Relaxed structures from a DFT study of the reaction Si2H6(g) + H* → SiH3* + SiH4(g) (exchange with a surface group; the molecule's Si atom gives one of its own H atoms to the leaving group, and takes the surface's) at a surface Si atom on H-covered Si0.5Ge0.5(001)-2×1, strained to the lattice of Si (−2.0%)

They can include metastable forms and reference structures, such as a clean host or a free molecule. Learned potentials proposed many of the starting structures, and made any amorphous part.

A slab (Ge55H54Si59), relaxed in r2SCAN+rVV10 with the first 64 atoms held:
168
Lattice="15.3748 0 0 0 15.3748 0 0 0 27.5" pbc="T T F"
H 1.922 0.803 6.033
H 5.766 0.766 6
H 9.609 0.803 6.033
H 13.453 0.766 6
H 1.922 3.04 6.033
H 9.609 3.04 6.033
H 5.766 3.078 6
H 13.453 3.078 6
H 1.922 4.647 6.033
H 5.766 4.647 6.033
H 9.609 4.61 6
H 13.453 4.61 6
H 1.922 6.884 6.033
H 5.766 6.884 6.033
H 9.609 6.921 6
H 13.453 6.921 6
H 1.922 8.453 6
H 5.766 8.453 6
H 9.609 8.453 6
H 13.453 8.491 6.033
H 13.453 10.728 6.033
H 1.922 10.765 6
H 5.766 10.765 6
H 9.609 10.765 6
H 1.922 12.335 6.033
H 5.766 12.335 6.033
H 9.609 12.297 6
H 13.453 12.335 6.033
H 1.922 14.571 6.033
H 5.766 14.571 6.033
H 9.609 14.609 6
H 13.453 14.571 6.033
Si 1.922 1.922 7.018
Ge 5.766 1.922 7.018
Si 9.609 1.922 7.018
Ge 13.453 1.922 7.018
Si 1.922 5.766 7.018
Si 5.766 5.766 7.018
Ge 9.609 5.766 7.018
Ge 13.453 5.766 7.018
Ge 1.922 9.609 7.018
Ge 5.766 9.609 7.018
Ge 9.609 9.609 7.018
Si 13.453 9.609 7.018
Si 1.922 13.453 7.018
Si 5.766 13.453 7.018
Ge 9.609 13.453 7.018
Si 13.453 13.453 7.018
Si 0 1.922 8.424
Ge 3.844 1.922 8.424
Si 7.687 1.922 8.424
Ge 11.531 1.922 8.424
Ge 0 5.766 8.424
Si 3.844 5.766 8.424
Ge 7.687 5.766 8.424
Ge 11.531 5.766 8.424
Ge 0 9.609 8.424
Si 3.844 9.609 8.424
Si 7.687 9.609 8.424
Si 11.531 9.609 8.424
Ge 0 13.453 8.424
Ge 3.844 13.453 8.424
Si 7.687 13.453 8.424
Si 11.531 13.453 8.424
Si 7.683 0.002 9.784
Si 15.342 0.029 9.81
Ge 7.655 3.818 9.836
Si 11.579 3.842 9.825
Ge 15.319 3.813 9.839
Si 3.868 3.87 9.79
Ge 3.846 7.69 9.818
Ge 7.682 7.715 9.845
Ge 11.549 7.718 9.843
Si 15.372 7.689 9.818
Ge 3.855 11.499 9.839
Si 7.688 11.528 9.782
Si 11.538 11.532 9.777
Si 15.362 11.53 9.818
Ge 3.844 0 9.869
Ge 11.56 15.344 9.859
Si 1.895 7.714 11.145
Si 1.891 11.508 11.143
Si 9.611 11.534 11.104
Si 9.574 15.362 11.15
Si 1.869 0.021 11.153
Ge 1.952 3.822 11.154
Ge 9.642 3.815 11.167
Si 9.615 7.724 11.187
Si 13.491 0.001 11.287
Si 13.422 3.811 11.291
Ge 5.721 3.851 11.314
Ge 5.758 7.699 11.336
Ge 13.499 7.706 11.299
Ge 5.811 11.518 11.297
Ge 13.446 11.545 11.256
Ge 5.807 15.37 11.303
Si 1.927 1.898 12.513
Si 9.598 1.878 12.505
Ge 1.914 5.796 12.516
Ge 9.624 5.79 12.533
Si 1.908 9.613 12.482
Si 9.603 9.645 12.479
Ge 1.9 13.448 12.486
Si 9.585 13.438 12.454
Si 13.444 1.906 12.68
Ge 13.488 5.73 12.741
Si 13.489 9.634 12.711
Si 13.488 13.476 12.691
Ge 5.726 1.92 12.796
Ge 5.766 5.773 12.815
Ge 5.772 9.616 12.83
Ge 5.782 13.441 12.795
Ge 11.451 13.459 13.944
Ge 0.064 1.949 13.998
Si 3.682 1.904 14.046
Ge 11.448 1.924 13.999
Si 0.096 9.617 13.971
Si 3.678 9.606 14.025
Si 7.852 9.631 14.045
Ge 11.466 9.598 13.976
Si 0.065 13.422 14.007
Si 3.714 13.442 14.031
Si 7.845 13.428 14.024
Ge 7.805 1.894 14.073
Si 0.107 5.77 14.051
Ge 3.723 5.8 14.132
Ge 7.811 5.796 14.14
Ge 11.474 5.767 14.098
Si 0.635 7.719 15.238
Si 0.634 11.515 15.233
Ge 3.078 3.806 15.349
Si 10.89 3.82 15.313
Si 0.646 3.864 15.29
Si 10.875 7.72 15.296
Si 3.029 7.752 15.295
Si 8.488 7.759 15.304
Ge 3.074 11.529 15.289
Si 8.422 11.538 15.274
Ge 10.855 11.536 15.285
Ge 0.635 15.342 15.293
Si 8.405 15.313 15.29
Ge 3.123 15.351 15.313
Ge 10.836 15.357 15.306
Ge 8.463 3.823 15.395
H 5.754 6.045 16.615
H 0.063 7.759 16.616
H 5.751 9.442 16.552
H 0.06 11.491 16.61
H 0.057 3.834 16.66
H 11.486 3.757 16.679
H 3.499 7.811 16.712
H 7.996 7.808 16.714
H 11.432 7.796 16.678
H 3.623 11.518 16.721
H 7.865 11.552 16.657
H 11.461 11.564 16.695
H 7.843 15.284 16.672
H 11.444 15.32 16.715
H 0.05 15.358 16.713
H 3.682 15.352 16.742
H 3.636 3.758 16.778
H 7.907 3.787 16.826
Si 5.754 6.596 17.998
Si 5.755 8.944 17.955
H 4.551 9.484 18.639
H 6.963 9.483 18.632
H 4.547 6.084 18.698
H 6.96 6.082 18.698

A slab (Ge55H54Si59), relaxed in r2SCAN+rVV10 with the first 64 atoms held:
168
Lattice="15.3748 0 0 0 15.3748 0 0 0 27.5" pbc="T T F"
H 1.922 0.803 6.033
H 5.766 0.766 6
H 9.609 0.803 6.033
H 13.453 0.766 6
H 1.922 3.04 6.033
H 9.609 3.04 6.033
H 5.766 3.078 6
H 13.453 3.078 6
H 1.922 4.647 6.033
H 5.766 4.647 6.033
H 9.609 4.61 6
H 13.453 4.61 6
H 1.922 6.884 6.033
H 5.766 6.884 6.033
H 9.609 6.921 6
H 13.453 6.921 6
H 1.922 8.453 6
H 5.766 8.453 6
H 9.609 8.453 6
H 13.453 8.491 6.033
H 13.453 10.728 6.033
H 1.922 10.765 6
H 5.766 10.765 6
H 9.609 10.765 6
H 1.922 12.335 6.033
H 5.766 12.335 6.033
H 9.609 12.297 6
H 13.453 12.335 6.033
H 1.922 14.571 6.033
H 5.766 14.571 6.033
H 9.609 14.609 6
H 13.453 14.571 6.033
Si 1.922 1.922 7.018
Ge 5.766 1.922 7.018
Si 9.609 1.922 7.018
Ge 13.453 1.922 7.018
Si 1.922 5.766 7.018
Si 5.766 5.766 7.018
Ge 9.609 5.766 7.018
Ge 13.453 5.766 7.018
Ge 1.922 9.609 7.018
Ge 5.766 9.609 7.018
Ge 9.609 9.609 7.018
Si 13.453 9.609 7.018
Si 1.922 13.453 7.018
Si 5.766 13.453 7.018
Ge 9.609 13.453 7.018
Si 13.453 13.453 7.018
Si 0 1.922 8.424
Ge 3.844 1.922 8.424
Si 7.687 1.922 8.424
Ge 11.531 1.922 8.424
Ge 0 5.766 8.424
Si 3.844 5.766 8.424
Ge 7.687 5.766 8.424
Ge 11.531 5.766 8.424
Ge 0 9.609 8.424
Si 3.844 9.609 8.424
Si 7.687 9.609 8.424
Si 11.531 9.609 8.424
Ge 0 13.453 8.424
Ge 3.844 13.453 8.424
Si 7.687 13.453 8.424
Si 11.531 13.453 8.424
Si 7.682 0.001 9.782
Si 15.342 0.028 9.81
Ge 7.657 3.819 9.835
Si 11.581 3.843 9.829
Ge 15.318 3.815 9.843
Si 3.866 3.87 9.79
Ge 3.845 7.69 9.817
Ge 7.684 7.714 9.845
Ge 11.55 7.717 9.845
Si 15.37 7.687 9.819
Ge 3.853 11.5 9.837
Si 7.688 11.53 9.778
Si 11.54 11.531 9.778
Si 15.361 11.529 9.819
Ge 3.842 0 9.868
Ge 11.561 15.344 9.859
Si 1.893 7.712 11.145
Si 1.89 11.508 11.143
Si 9.61 11.537 11.1
Si 9.572 15.36 11.146
Si 1.869 0.02 11.154
Ge 1.95 3.824 11.157
Ge 9.644 3.819 11.171
Si 9.616 7.721 11.188
Si 13.492 0 11.288
Ge 5.721 3.848 11.309
Si 13.422 3.817 11.301
Ge 5.759 7.698 11.331
Ge 13.499 7.702 11.306
Ge 5.81 11.522 11.29
Ge 13.447 11.541 11.262
Ge 5.807 15.37 11.299
Si 1.926 1.898 12.514
Si 9.594 1.875 12.498
Ge 1.911 5.798 12.523
Ge 9.63 5.791 12.546
Si 1.906 9.612 12.481
Si 9.599 9.647 12.47
Ge 1.9 13.448 12.487
Si 9.585 13.438 12.454
Si 13.447 1.906 12.681
Si 13.492 9.629 12.72
Si 13.489 13.475 12.695
Ge 5.725 1.917 12.79
Ge 13.488 5.735 12.766
Ge 5.769 5.77 12.807
Ge 5.771 9.62 12.816
Ge 5.782 13.442 12.792
Ge 11.449 13.458 13.947
Ge 0.066 1.949 14.003
Si 3.685 1.902 14.043
Ge 11.445 1.919 13.987
Si 0.104 9.611 13.982
Si 3.683 9.605 14.012
Si 7.848 9.63 14.031
Ge 11.456 9.598 13.968
Si 0.067 13.421 14.01
Si 3.716 13.443 14.03
Si 7.843 13.428 14.022
Ge 7.802 1.891 14.066
Si 0.115 5.778 14.075
Ge 3.73 5.803 14.124
Ge 7.808 5.798 14.14
Ge 11.47 5.772 14.131
Si 0.642 11.514 15.236
Ge 3.091 3.807 15.342
Si 10.877 3.804 15.31
Si 0.659 3.862 15.296
Si 0.673 7.724 15.26
Si 10.84 7.738 15.3
Si 3.074 7.756 15.308
Si 8.447 7.768 15.32
Ge 3.082 11.525 15.283
Si 8.416 11.533 15.267
Ge 10.849 11.533 15.283
Ge 0.638 15.342 15.295
Si 8.404 15.313 15.287
Ge 3.126 15.351 15.312
Ge 10.834 15.358 15.304
Ge 8.452 3.818 15.391
H 0.103 7.775 16.639
H 0.072 11.492 16.615
H 7.852 11.536 16.649
H 11.47 3.685 16.674
H 0.089 3.82 16.673
H 3.6 7.824 16.703
H 7.906 7.831 16.71
H 11.417 7.87 16.669
H 3.64 11.504 16.713
H 11.454 11.554 16.694
H 7.84 15.286 16.669
H 11.443 15.328 16.713
H 0.055 15.357 16.716
H 3.687 15.352 16.741
H 3.651 3.759 16.771
H 7.896 3.775 16.822
H 13.322 5.854 16.8
H 9.924 5.707 17.761
Si 13.089 5.607 18.248
H 13.424 4.191 18.543
Si 10.868 6.049 18.859
H 14.01 6.479 19.024
H 10.682 7.482 19.2
H 10.511 5.231 20.048

A slab (Ge55H54Si59), relaxed in r2SCAN+rVV10 with the first 64 atoms held:
168
Lattice="15.3748 0 0 0 15.3748 0 0 0 27.5" pbc="T T F"
H 1.922 0.803 6.033
H 5.766 0.766 6
H 9.609 0.803 6.033
H 13.453 0.766 6
H 1.922 3.04 6.033
H 9.609 3.04 6.033
H 5.766 3.078 6
H 13.453 3.078 6
H 1.922 4.647 6.033
H 5.766 4.647 6.033
H 9.609 4.61 6
H 13.453 4.61 6
H 1.922 6.884 6.033
H 5.766 6.884 6.033
H 9.609 6.921 6
H 13.453 6.921 6
H 1.922 8.453 6
H 5.766 8.453 6
H 9.609 8.453 6
H 13.453 8.491 6.033
H 13.453 10.728 6.033
H 1.922 10.765 6
H 5.766 10.765 6
H 9.609 10.765 6
H 1.922 12.335 6.033
H 5.766 12.335 6.033
H 9.609 12.297 6
H 13.453 12.335 6.033
H 1.922 14.571 6.033
H 5.766 14.571 6.033
H 9.609 14.609 6
H 13.453 14.571 6.033
Si 1.922 1.922 7.018
Ge 5.766 1.922 7.018
Si 9.609 1.922 7.018
Ge 13.453 1.922 7.018
Si 1.922 5.766 7.018
Si 5.766 5.766 7.018
Ge 9.609 5.766 7.018
Ge 13.453 5.766 7.018
Ge 1.922 9.609 7.018
Ge 5.766 9.609 7.018
Ge 9.609 9.609 7.018
Si 13.453 9.609 7.018
Si 1.922 13.453 7.018
Si 5.766 13.453 7.018
Ge 9.609 13.453 7.018
Si 13.453 13.453 7.018
Si 0 1.922 8.424
Ge 3.844 1.922 8.424
Si 7.687 1.922 8.424
Ge 11.531 1.922 8.424
Ge 0 5.766 8.424
Si 3.844 5.766 8.424
Ge 7.687 5.766 8.424
Ge 11.531 5.766 8.424
Ge 0 9.609 8.424
Si 3.844 9.609 8.424
Si 7.687 9.609 8.424
Si 11.531 9.609 8.424
Ge 0 13.453 8.424
Ge 3.844 13.453 8.424
Si 7.687 13.453 8.424
Si 11.531 13.453 8.424
Si 7.683 0.002 9.783
Si 15.343 0.029 9.81
Ge 7.657 3.818 9.834
Si 11.582 3.842 9.826
Ge 15.318 3.814 9.841
Si 3.866 3.869 9.788
Ge 3.846 7.691 9.817
Ge 7.682 7.715 9.845
Ge 11.549 7.719 9.844
Si 15.371 7.689 9.819
Ge 3.853 11.499 9.838
Si 7.689 11.528 9.782
Si 11.539 11.53 9.779
Si 15.361 11.528 9.821
Ge 3.843 0 9.868
Ge 11.562 15.345 9.857
Si 1.894 7.714 11.144
Si 1.89 11.506 11.145
Si 9.612 11.531 11.107
Si 9.576 15.364 11.146
Si 1.87 0.02 11.154
Ge 1.951 3.823 11.155
Ge 9.645 3.813 11.165
Si 9.615 7.726 11.187
Si 13.492 0.003 11.286
Ge 5.72 3.846 11.307
Si 13.422 3.815 11.297
Ge 5.758 7.702 11.334
Ge 13.498 7.705 11.301
Ge 5.811 11.519 11.294
Ge 13.446 11.539 11.264
Ge 5.806 15.371 11.3
Si 9.59 13.44 12.447
Si 1.927 1.897 12.513
Si 9.599 1.878 12.505
Ge 1.914 5.797 12.517
Ge 9.63 5.789 12.528
Si 1.908 9.61 12.485
Si 9.6 9.644 12.487
Ge 1.901 13.448 12.487
Si 13.444 1.907 12.681
Si 13.487 9.626 12.723
Si 13.489 13.478 12.689
Ge 5.726 1.919 12.793
Ge 13.488 5.735 12.753
Ge 5.764 5.768 12.8
Ge 5.771 9.621 12.828
Ge 5.779 13.442 12.791
Ge 11.453 13.461 13.941
Ge 0.065 1.949 14
Si 3.684 1.902 14.045
Ge 11.448 1.925 14
Si 0.099 9.608 13.979
Si 3.681 9.604 14.025
Ge 11.459 9.589 13.989
Si 0.065 13.422 14.006
Si 3.715 13.442 14.032
Si 7.846 13.434 14.01
Ge 7.804 1.894 14.071
Si 0.113 5.776 14.06
Ge 3.728 5.802 14.125
Ge 7.809 5.792 14.116
Ge 11.468 5.773 14.108
Si 7.845 9.631 14.053
Si 0.63 11.514 15.231
Ge 3.083 3.807 15.343
Si 10.885 3.821 15.313
Si 0.651 3.864 15.291
Si 0.663 7.719 15.254
Si 8.45 7.747 15.308
Si 10.843 7.717 15.316
Si 3.064 7.75 15.312
Ge 3.068 11.527 15.285
Ge 10.86 11.54 15.284
Si 8.431 11.55 15.26
Ge 0.637 15.342 15.294
Si 8.405 15.312 15.287
Ge 3.124 15.35 15.314
Ge 10.835 15.357 15.305
Ge 8.458 3.828 15.386
H 0.086 7.758 16.63
H 0.06 11.494 16.61
H 7.883 11.609 16.645
H 0.067 3.833 16.663
H 11.477 3.756 16.681
H 3.577 7.805 16.712
H 7.893 7.751 16.692
H 11.403 7.79 16.697
H 5.862 9.656 16.721
H 3.601 11.517 16.724
H 11.459 11.575 16.697
H 7.839 15.277 16.667
H 11.441 15.317 16.715
H 0.052 15.356 16.714
H 3.683 15.352 16.743
H 3.642 3.762 16.773
H 7.898 3.803 16.816
H 9.169 9.734 18.17
Si 5.979 10.046 18.152
H 5.818 11.519 18.255
H 4.869 9.402 18.902
Si 8.035 9.399 19.071
H 8.058 7.938 19.336
H 8.231 10.114 20.36

A slab (Ge55H50Si58), relaxed in r2SCAN+rVV10 with the first 64 atoms held:
163
Lattice="15.3748 0 0 0 15.3748 0 0 0 27.5" pbc="T T F"
H 1.922 0.803 6.033
H 5.766 0.766 6
H 9.609 0.803 6.033
H 13.453 0.766 6
H 1.922 3.04 6.033
H 9.609 3.04 6.033
H 5.766 3.078 6
H 13.453 3.078 6
H 1.922 4.647 6.033
H 5.766 4.647 6.033
H 9.609 4.61 6
H 13.453 4.61 6
H 1.922 6.884 6.033
H 5.766 6.884 6.033
H 9.609 6.921 6
H 13.453 6.921 6
H 1.922 8.453 6
H 5.766 8.453 6
H 9.609 8.453 6
H 13.453 8.491 6.033
H 13.453 10.728 6.033
H 1.922 10.765 6
H 5.766 10.765 6
H 9.609 10.765 6
H 1.922 12.335 6.033
H 5.766 12.335 6.033
H 9.609 12.297 6
H 13.453 12.335 6.033
H 1.922 14.571 6.033
H 5.766 14.571 6.033
H 9.609 14.609 6
H 13.453 14.571 6.033
Si 1.922 1.922 7.018
Ge 5.766 1.922 7.018
Si 9.609 1.922 7.018
Ge 13.453 1.922 7.018
Si 1.922 5.766 7.018
Si 5.766 5.766 7.018
Ge 9.609 5.766 7.018
Ge 13.453 5.766 7.018
Ge 1.922 9.609 7.018
Ge 5.766 9.609 7.018
Ge 9.609 9.609 7.018
Si 13.453 9.609 7.018
Si 1.922 13.453 7.018
Si 5.766 13.453 7.018
Ge 9.609 13.453 7.018
Si 13.453 13.453 7.018
Si 0 1.922 8.424
Ge 3.844 1.922 8.424
Si 7.687 1.922 8.424
Ge 11.531 1.922 8.424
Ge 0 5.766 8.424
Si 3.844 5.766 8.424
Ge 7.687 5.766 8.424
Ge 11.531 5.766 8.424
Ge 0 9.609 8.424
Si 3.844 9.609 8.424
Si 7.687 9.609 8.424
Si 11.531 9.609 8.424
Ge 0 13.453 8.424
Ge 3.844 13.453 8.424
Si 7.687 13.453 8.424
Si 11.531 13.453 8.424
Si 7.684 0.002 9.784
Si 15.341 0.028 9.811
Ge 7.656 3.818 9.835
Si 11.581 3.842 9.826
Ge 15.318 3.814 9.842
Si 3.867 3.869 9.789
Ge 3.845 7.69 9.816
Ge 7.683 7.715 9.844
Ge 11.55 7.718 9.843
Si 15.37 7.688 9.819
Ge 3.854 11.499 9.838
Si 7.69 11.529 9.781
Si 11.541 11.532 9.777
Si 15.361 11.529 9.82
Ge 3.842 0 9.868
Ge 11.56 15.344 9.859
Si 1.894 7.713 11.144
Si 1.89 11.507 11.144
Si 9.613 11.536 11.101
Si 1.869 0.02 11.154
Ge 1.951 3.823 11.155
Ge 9.644 3.814 11.166
Si 9.616 7.724 11.185
Si 9.574 15.362 11.15
Si 13.491 0 11.29
Ge 5.72 3.847 11.309
Si 13.422 3.814 11.297
Ge 5.757 7.699 11.33
Ge 13.498 7.706 11.303
Ge 5.811 11.52 11.292
Ge 13.446 11.541 11.264
Ge 5.807 15.371 11.3
Si 1.926 1.898 12.513
Si 9.598 1.878 12.505
Ge 1.914 5.797 12.519
Ge 9.627 5.79 12.531
Si 1.907 9.611 12.482
Si 9.606 9.647 12.473
Ge 1.9 13.448 12.487
Si 9.586 13.438 12.454
Si 13.443 1.907 12.682
Si 13.487 9.63 12.724
Si 13.487 13.475 12.696
Ge 5.726 1.919 12.793
Ge 13.487 5.735 12.753
Ge 5.764 5.77 12.805
Ge 5.771 9.617 12.82
Ge 5.781 13.443 12.791
Ge 11.448 13.457 13.948
Ge 0.065 1.949 14
Si 3.683 1.903 14.044
Ge 11.446 1.925 14.002
Si 0.101 9.612 13.979
Si 3.682 9.602 14.017
Si 7.853 9.628 14.028
Ge 11.456 9.594 13.985
Si 0.067 13.42 14.01
Si 3.716 13.443 14.029
Si 7.842 13.429 14.02
Ge 7.803 1.894 14.07
Si 0.112 5.776 14.06
Ge 3.727 5.803 14.129
Ge 7.808 5.797 14.125
Ge 11.466 5.772 14.108
Si 0.641 11.513 15.236
Ge 3.083 3.807 15.345
Si 10.883 3.821 15.316
Si 0.65 3.864 15.291
Si 0.66 7.72 15.252
Si 10.838 7.72 15.305
Si 3.06 7.755 15.311
Si 8.442 7.763 15.324
Ge 3.082 11.525 15.284
Si 8.411 11.534 15.266
Ge 10.844 11.536 15.289
Ge 0.637 15.342 15.294
Si 8.402 15.313 15.288
Ge 3.124 15.351 15.312
Ge 10.833 15.357 15.307
Ge 8.455 3.827 15.39
H 0.081 7.76 16.627
H 0.071 11.492 16.615
H 7.84 11.542 16.645
H 0.066 3.832 16.663
H 11.477 3.757 16.683
H 3.569 7.822 16.711
H 11.405 7.795 16.684
H 3.64 11.506 16.714
H 11.446 11.564 16.701
H 7.838 15.284 16.669
H 11.438 15.321 16.718
H 0.054 15.358 16.715
H 3.685 15.352 16.741
H 3.643 3.759 16.774
H 7.895 3.791 16.82
Si 7.588 7.895 17.491
H 6.107 8.027 17.455
H 8.154 9.074 18.197
H 7.941 6.67 18.256
